Relaxed surfaces of ZrO2 (Pca21)

Miller indices refer to the conventional cell with roughly a = 5.3 Å, b = 5.1 Å, c = 5.1 Å. A slab's termination, or an adsorbate's site, needn't be the most stable one. Unless it was free, the lattice is the bulk crystal's, which may come from another functional.

A (111) slab (96 O and 48 Zr atoms), relaxed in r2SCAN with the first 50 atoms held:
144
Lattice="7.327 0 0 0.3025 12.5525 0 0 0 32.8404" pbc="T T F"
O 0.18 2.42 13.447
O 3.994 8.696 13.447
O 3.111 6.131 14.245
O 6.926 12.407 14.245
O 5.12 3.706 14.303
O 1.608 9.982 14.303
O 3.115 0.811 14.642
O 6.929 7.087 14.642
Zr 5.088 5.835 15.072
Zr 1.575 12.111 15.072
Zr 1.309 5.905 15.17
Zr 5.123 12.182 15.17
Zr 3.413 2.827 15.254
O 1.611 3.776 15.336
Zr 7.228 9.104 15.254
O 5.426 10.052 15.336
Zr 6.962 2.898 15.352
Zr 3.449 9.174 15.352
O 5.277 1.723 15.912
O 1.765 8 15.912
O 6.772 4.928 16.006
O 3.26 11.205 16.006
O 0.728 1.211 16.134
O 4.543 7.487 16.134
O 3.994 4.555 16.42
O 0.482 10.831 16.42
O 3.111 1.989 17.218
O 6.926 8.266 17.218
O 1.608 5.841 17.276
O 5.422 12.117 17.276
O 6.929 2.946 17.615
O 3.417 9.222 17.615
Zr 5.088 1.694 18.046
Zr 1.575 7.97 18.046
Zr 1.309 1.764 18.143
Zr 5.123 8.04 18.143
Zr 7.228 4.962 18.227
Zr 3.716 11.238 18.227
Zr 3.449 5.032 18.325
O 5.426 5.911 18.309
Zr 7.264 11.309 18.325
O 1.914 12.187 18.309
O 1.765 3.858 18.886
O 5.58 10.134 18.886
O 6.772 0.787 18.979
O 3.26 7.063 18.979
O 4.543 3.346 19.107
O 1.03 9.622 19.107
O 3.994 0.413 19.394
O 0.482 6.689 19.394
O 0.398 9.742 7.994
O 2.837 1.725 8.373
O 1.415 5.761 8.365
O 5.183 11.972 8.387
O 6.695 2.863 8.549
O 6.519 7.399 8.46
O 3.249 9.106 8.497
Zr 1.063 8.025 8.918
O 4.89 5.569 9.068
O 1.639 11.998 9.143
Zr 4.694 1.509 9.19
Zr 1.001 1.705 9.26
Zr 6.953 4.937 9.255
Zr 4.763 7.9 9.3
Zr 7.038 11.029 9.286
Zr 3.516 11.057 9.255
Zr 2.981 5.047 9.552
O 5.313 9.919 9.946
O 1.413 3.724 9.968
O 6.54 0.714 10.055
O 2.946 7.072 10.119
O 4.154 3.162 10.25
O 0.62 9.236 10.436
O 3.729 0.208 10.543
O 0.235 6.348 10.621
O 6.576 3.962 11.231
O 3.117 10.229 11.221
O 1.337 1.573 11.31
O 5.159 7.819 11.323
O 6.954 11.222 11.608
O 3.048 4.998 11.659
Zr 1.209 3.713 12.108
Zr 5.122 9.996 12.079
Zr 6.924 0.677 12.22
Zr 4.805 3.756 12.172
Zr 1.326 10.024 12.213
Zr 3.404 7.01 12.308
Zr 3.147 0.781 12.395
O 5.122 1.631 12.401
Zr 6.982 7.042 12.395
O 1.601 7.882 12.542
O 5.259 5.866 12.94
O 1.764 12.147 12.936
O 2.937 2.819 13.046
O 6.75 9.107 13.078
O 0.678 5.302 13.23
O 4.539 11.608 13.171
O 6.951 4.183 20.219
O 3.398 10.443 20.191
O 1.632 1.69 20.263
O 5.375 7.98 20.286
O 3.413 5.09 20.608
O 7.252 11.315 20.623
Zr 1.612 3.795 20.996
Zr 5.359 10.119 20.988
Zr 5.139 3.907 21.09
Zr 7.241 0.802 21.202
O 5.454 1.775 21.24
Zr 3.677 7.103 21.223
Zr 1.618 10.143 21.157
Zr 3.49 0.891 21.295
Zr 7.212 7.103 21.29
O 1.837 8.057 21.296
O 2.139 12.217 21.847
O 5.501 5.993 21.892
O 3.305 2.91 21.953
O 6.915 9.112 22.047
O 1.152 5.478 22.069
O 4.973 11.801 22.107
O 0.497 2.563 22.339
O 4.09 9.026 22.311
O 6.999 0.103 23.146
O 5.474 3.796 23.155
O 3.382 6.593 23.284
O 1.595 10.134 23.354
O 7.244 7.019 23.497
O 3.374 0.91 23.589
Zr 2.013 12.253 23.945
Zr 3.886 2.993 24.132
Zr 1.547 5.85 24.059
Zr 5.395 5.902 24.09
Zr 7.338 8.999 24.138
Zr 5.501 12.284 24.075
O 1.964 3.813 24.222
Zr 3.499 8.969 24.219
Zr 7.344 2.801 24.268
O 5.23 8.01 24.744
O 3.663 11.002 24.665
O 5.479 1.728 24.835
O 6.484 10.669 24.811
O 7.117 4.866 24.863
O 1.763 8.027 24.94
O 1.079 1.251 25.041
O 4.228 4.725 25.175

A (210) slab (64 O and 32 Zr atoms), relaxed in r2SCAN with the first 34 atoms held:
96
Lattice="5.0983 0 0 0 11.4406 0 0 0 32.9854" pbc="T T F"
O 1.28 4.162 13.158
O 1.825 7.768 13.447
Zr 2.548 5.862 13.458
Zr 5.097 0.291 13.744
O 1.825 1.439 13.764
O 4.375 8.334 14.533
Zr 2.548 9.481 14.553
Zr 5.097 3.91 14.839
O 4.375 2.004 14.85
O 3.829 5.61 15.139
O 1.28 5.711 15.332
O 3.829 11.004 15.309
O 1.28 11.104 15.502
Zr 2.548 1.364 15.802
O 1.825 3.269 15.791
Zr 5.097 7.233 16.088
O 1.825 8.381 16.108
O 4.375 3.835 16.877
Zr 2.548 4.982 16.897
O 4.375 8.946 17.194
Zr 5.097 10.852 17.184
O 3.829 1.111 17.483
O 1.28 1.212 17.676
O 3.829 6.505 17.653
O 1.28 6.606 17.847
Zr 2.548 8.305 18.146
O 1.825 10.211 18.135
Zr 5.097 2.734 18.433
O 1.825 3.882 18.453
Zr 2.548 0.484 19.241
O 4.375 10.777 19.221
O 4.375 4.448 19.539
Zr 5.097 6.353 19.528
O 3.829 8.053 19.827
O 3.905 4.441 7.362
O 4.165 10.288 7.393
Zr 4.944 5.978 8.02
Zr 3.013 0.217 8.196
O 3.728 7.58 8.161
O 4.173 1.829 8.349
O 1.121 7.715 8.355
O 1.65 1.906 8.468
Zr 2.829 3.536 8.803
O 1.587 5.221 8.758
Zr 4.969 9.226 8.897
O 1.584 10.523 9.092
O 4.123 5.662 9.835
Zr 2.443 7.093 9.77
O 4.091 11.136 9.906
Zr 0.219 1.572 10.045
O 3.958 3.162 10.499
O 3.748 8.593 10.579
O 1.385 3.259 10.725
O 1.194 8.668 10.805
O 1.861 0.787 11.129
Zr 2.467 10.292 11.139
Zr 0.058 4.763 11.446
O 1.757 5.983 11.417
O 4.432 1.339 12.151
Zr 2.636 2.479 12.224
O 4.344 6.498 12.473
Zr 5.075 8.386 12.484
O 3.818 10.096 12.764
O 3.843 4.057 12.988
O 1.264 10.197 12.994
O 3.813 2.019 19.991
O 1.294 8.159 19.998
O 1.269 2.119 20.221
Zr 2.526 3.83 20.501
O 1.795 5.717 20.512
Zr 0.087 9.736 20.762
O 1.882 10.877 20.834
Zr 2.607 7.453 21.539
O 4.306 6.233 21.568
Zr 5.016 1.924 21.847
O 4.411 11.428 21.856
O 3.743 3.547 22.181
O 3.934 8.957 22.26
O 1.199 3.623 22.406
O 1.409 9.053 22.487
Zr 2.768 10.644 22.94
O 1.542 1.08 23.079
Zr 4.993 5.123 23.215
O 1.574 6.554 23.15
O 4.133 1.693 23.894
Zr 2.42 2.99 24.089
O 4.136 6.994 24.227
Zr 0.28 8.679 24.183
O 4.199 10.31 24.518
O 3.671 4.5 24.63
O 1.624 10.386 24.636
Zr 0.463 0.558 24.789
O 1.179 4.636 24.824
Zr 2.394 6.238 24.966
O 1.616 1.928 25.592
O 1.356 7.774 25.623
